Relaxed surfaces of SiCo3Fe2 (P-3m1)

Miller indices refer to the conventional cell with roughly a = 4.0 Å, c = 4.9 Å. A slab's termination, or an adsorbate's site, needn't be the most stable one. Unless it was free, the lattice is the bulk crystal's, which may come from another functional.

A (10-13) slab (42 Co, 28 Fe and 14 Si atoms, net moment 148.3 μB), relaxed in r2SCAN:
84
Lattice="3.978 0 0 0 22.8656 0 0 0 24.4504" pbc="T T F"
Si 0 0.142 7.285
Co 0 12.922 7.408
Co 1.989 1.427 7.455
Fe 0 2.834 7.571
Fe 1.989 14.364 7.571
Co 1.989 4.154 7.957
Co 0 15.651 7.954
Fe 0 5.536 8.075
Fe 1.989 17.025 8.068
Co 1.989 6.914 8.395
Co 0 18.419 8.4
Si 0 8.246 8.533
Si 1.989 19.771 8.587
Co 1.989 9.62 8.793
Co 0 21.133 8.823
Fe 1.989 22.434 8.902
Fe 0 11.023 8.951
Co 1.989 12.469 9.182
Co 0 1.071 9.391
Fe 0 13.864 9.499
Fe 1.989 2.428 9.581
Co 0 3.817 9.814
Co 1.989 15.277 9.791
Si 1.989 5.204 10.041
Si 0 16.674 10.035
Co 0 6.567 10.29
Co 1.989 18.029 10.294
Fe 1.989 7.957 10.484
Fe 0 19.412 10.512
Co 0 9.352 10.733
Co 1.989 20.804 10.79
Fe 1.989 10.759 10.925
Fe 0 22.196 11.028
Co 0 12.127 11.196
Co 1.989 0.695 11.296
Si 1.989 13.507 11.448
Si 0 2.09 11.557
Co 0 14.901 11.708
Co 1.989 3.468 11.761
Fe 0 4.843 11.981
Fe 1.989 16.277 11.962
Co 1.989 6.249 12.225
Co 0 17.682 12.225
Fe 0 7.655 12.469
Fe 1.989 19.087 12.488
Co 1.989 9.03 12.689
Co 0 20.462 12.743
Si 0 10.409 12.893
Si 1.989 21.857 13.003
Co 1.989 11.803 13.154
Co 0 0.371 13.254
Fe 0 13.168 13.422
Fe 1.989 1.739 13.525
Co 0 3.146 13.717
Co 1.989 14.56 13.66
Fe 0 15.951 13.938
Fe 1.989 4.541 13.967
Co 0 5.931 14.16
Co 1.989 17.335 14.156
Si 1.989 7.294 14.409
Si 0 18.69 14.415
Co 0 8.681 14.637
Co 1.989 20.087 14.66
Fe 1.989 10.07 14.869
Fe 0 21.5 14.951
Co 0 11.427 15.06
Co 1.989 0.029 15.268
Fe 0 1.475 15.5
Fe 1.989 12.929 15.549
Co 0 14.231 15.627
Co 1.989 2.878 15.657
Si 0 4.252 15.917
Si 1.989 15.592 15.863
Co 1.989 5.584 16.055
Co 0 16.944 16.051
Fe 0 6.963 16.376
Fe 1.989 18.338 16.382
Co 1.989 8.345 16.493
Co 0 19.713 16.496
Fe 0 9.664 16.879
Fe 1.989 21 16.879
Co 1.989 11.071 16.996
Co 0 22.441 17.043
Si 0 12.356 17.165
